Relaxed structures: Al0.1875Ga0.8125N/In0.25Al0.3125Ga0.4375N on Al0.1875Ga0.8125N(10−10)

Each layer is strained to the substrate's lattice, and an alloy is one quasirandom cell.

Bulk In0.25Al0.3125Ga0.4375N, strained in its (10-10) plane (5 Al, 7 Ga, 4 In and 16 N atoms), relaxed in r2SCAN+rVV10:
32
Lattice="10.284 0 0 0 6.334 0 0 -3.167 5.7166" pbc="T T T"
N 6.008 1.469 0.839
In 3.886 1.555 0.946
N 0.717 4.753 0.873
Ga 9.067 4.764 0.938
Ga 8.948 1.556 0.951
Al 3.744 4.765 0.976
N 5.605 4.908 1.034
N 0.6 1.569 1.058
Ga 1.232 -0.01 1.941
Al 6.44 -0.014 1.902
Ga 1.244 3.166 1.924
In 6.429 3.214 1.939
N 8.532 3.184 1.92
N 3.147 -0.11 1.98
N 8.341 -0.036 1.958
N 3.191 3.266 1.96
N 5.822 -0.107 3.694
N 0.553 0.133 3.746
Ga 3.864 -0.006 3.774
Al 8.975 0.008 3.781
N 0.669 3.037 3.762
Ga 9.036 3.149 3.802
Ga 3.799 3.166 3.807
N 5.718 3.295 3.884
N 3.289 -1.564 4.676
Al 6.457 -1.576 4.731
N 8.381 -1.556 4.731
Al 1.269 1.566 4.741
In 1.212 -1.56 4.778
N 8.503 1.546 4.776
N 3.191 1.562 4.82
In 6.393 1.58 4.824

A superlattice of the two layers (16 Al, 40 Ga, 8 In and 64 N atoms), relaxed in r2SCAN:
128
Lattice="10.284 0 0 0 6.334 0 0 0 22.398" pbc="T T T"
N 5.835 1.614 0.843
Ga 3.874 1.597 0.927
Ga 8.946 1.595 0.879
N 0.735 4.745 0.872
Ga 3.751 4.743 0.907
Ga 9.053 4.745 0.865
N 0.598 1.59 1.09
N 5.682 4.75 1.054
N 3.143 0.021 1.81
Ga 6.406 0.019 1.829
N 8.344 3.192 1.805
Al 1.253 6.329 1.836
N 8.353 6.317 1.784
Al 1.264 3.175 1.85
N 3.159 3.153 1.875
Ga 6.396 3.169 1.869
Ga 3.826 0.007 3.639
Ga 8.988 0 3.636
N 0.651 3.184 3.631
Ga 8.992 3.174 3.643
N 0.656 6.321 3.626
N 5.777 0.021 3.66
Al 3.819 3.165 3.65
N 5.714 3.156 3.677
N 3.228 4.721 4.533
Ga 1.271 1.587 4.567
N 3.221 1.619 4.552
Ga 6.402 1.594 4.591
N 8.36 1.588 4.569
Ga 6.395 4.749 4.564
Ga 1.278 4.752 4.583
N 8.349 4.753 4.568
N 0.683 1.584 6.442
Ga 3.81 1.585 6.411
N 5.764 1.591 6.416
Ga 9.004 1.585 6.411
N 5.771 4.748 6.399
N 0.674 4.754 6.439
Ga 3.822 4.752 6.382
Ga 8.997 4.753 6.404
Ga 6.403 0.001 7.309
N 8.351 0 7.326
Al 1.26 3.176 7.314
N 3.15 3.186 7.304
Ga 6.413 3.172 7.329
N 8.36 3.17 7.334
Al 1.271 6.329 7.31
N 3.167 6.316 7.333
N 5.718 0.004 9.113
N 0.657 3.189 9.105
Ga 3.834 3.196 9.125
N 0.652 6.316 9.092
Al 3.822 6.316 9.106
N 5.787 3.168 9.172
Ga 8.993 3.179 9.178
Ga 8.997 6.322 9.16
N 3.186 1.551 9.888
Ga 1.257 1.58 10.013
Ga 6.441 1.551 10.046
N 8.393 1.576 10.099
Ga 1.294 4.76 10.074
N 3.252 4.799 10.118
Ga 6.381 4.788 10.071
N 8.343 4.758 10.123
N 5.933 1.438 11.89
N 0.705 1.57 11.88
In 3.828 1.556 11.888
N 0.671 4.761 11.921
Al 3.82 4.779 11.949
N 5.699 4.9 11.871
Ga 9.029 1.545 11.953
Ga 9.028 4.767 11.957
Ga 1.261 0.003 12.893
Ga 1.272 3.162 12.864
In 6.445 3.206 12.863
N 8.551 3.156 12.91
N 3.222 3.286 12.918
Al 6.455 6.296 12.866
N 3.177 6.211 12.957
N 8.356 6.315 12.96
N 0.574 0.146 14.697
N 0.69 3.023 14.707
N 5.835 6.194 14.654
Ga 3.884 6.322 14.749
Al 8.995 0.008 14.76
Ga 9.052 3.139 14.778
Ga 3.826 3.168 14.77
N 5.746 3.292 14.825
N 8.515 1.54 15.746
Al 1.291 1.566 15.701
Al 6.475 4.744 15.697
In 1.226 4.771 15.72
N 3.305 4.763 15.656
N 8.403 4.774 15.701
N 3.212 1.561 15.783
In 6.405 1.565 15.762
N 0.729 1.583 17.545
N 6.011 4.636 17.519
Ga 9.078 1.591 17.61
In 3.889 4.721 17.649
Ga 8.969 4.723 17.628
Al 3.764 1.595 17.653
N 5.624 1.727 17.697
N 0.626 4.738 17.731
Ga 1.263 0.005 18.604
In 6.432 0.041 18.634
N 8.537 0.016 18.588
Al 6.45 3.146 18.561
N 8.352 3.128 18.615
Ga 1.244 3.15 18.613
N 3.21 0.113 18.661
N 3.157 3.037 18.668
N 5.818 3.056 20.345
Al 8.978 3.164 20.426
N 0.56 3.277 20.42
N 0.675 6.227 20.445
Ga 3.808 0.019 20.517
Ga 3.868 3.139 20.461
Ga 9.038 6.333 20.462
N 5.726 0.116 20.595
Al 6.414 1.613 21.42
N 8.347 1.621 21.379
Al 1.254 4.73 21.398
N 3.17 4.723 21.412
N 8.521 4.711 21.392
In 1.254 1.611 21.484
N 3.344 1.609 21.486
In 6.417 4.716 21.494
